Relaxed crystal structures

Cu2CdIn2Se5 (Cm), relaxed in r2SCAN+rVV10:
{"group": "Cm", "cell": {"a": 21.541, "b": 4.139, "c": 5.826, "beta": 105.61}, "sites": [["Cu", "2a", 0, 0, 0], ["Cu", "2a", 0.1914, 0, 0.1984], ["Cd", "2a", 0.4007, 0, 0.417], ["In", "2a", 0.5951, 0, 0.6087], ["In", "2a", 0.7939, 0, 0.8169], ["Se", "2a", 0.0953, 0, 0.3332], ["Se", "2a", 0.288, 0, 0.5324], ["Se", "2a", 0.4988, 0, 0.7927], ["Se", "2a", 0.6948, 0, 0.9895], ["Se", "2a", 0.9031, 0, 0.1385]]}

CuInGeSe4 (I-4), relaxed in r2SCAN+rVV10:
{"group": "I-4", "cell": {"a": 5.744, "c": 10.655}, "sites": [["Cu", "2a", 0, 0, 0], ["In", "2b", 0, 0, 0.5], ["Ge", "2c", 0, 0.5, 0.25], ["Se", "8g", 0.2372, 0.232, 0.137]]}

CuInSiS4 (I-4), relaxed in r2SCAN+rVV10:
{"group": "I-4", "cell": {"a": 5.551, "c": 9.71}, "sites": [["Cu", "2a", 0, 0, 0], ["In", "2b", 0, 0, 0.5], ["Si", "2c", 0, 0.5, 0.25], ["S", "8g", 0.2191, 0.2514, 0.1387]]}

CuIn2AsTe2 (Imm2), relaxed in r2SCAN+rVV10:
{"group": "Imm2", "cell": {"a": 4.363, "b": 13.169, "c": 6.135}, "sites": [["Cu", "2a", 0, 0, 0], ["In", "4d", 0, 0.3526, 0.9234], ["As", "2b", 0, 0.5, 0.6471], ["Te", "4d", 0, 0.1552, 0.7254]]}
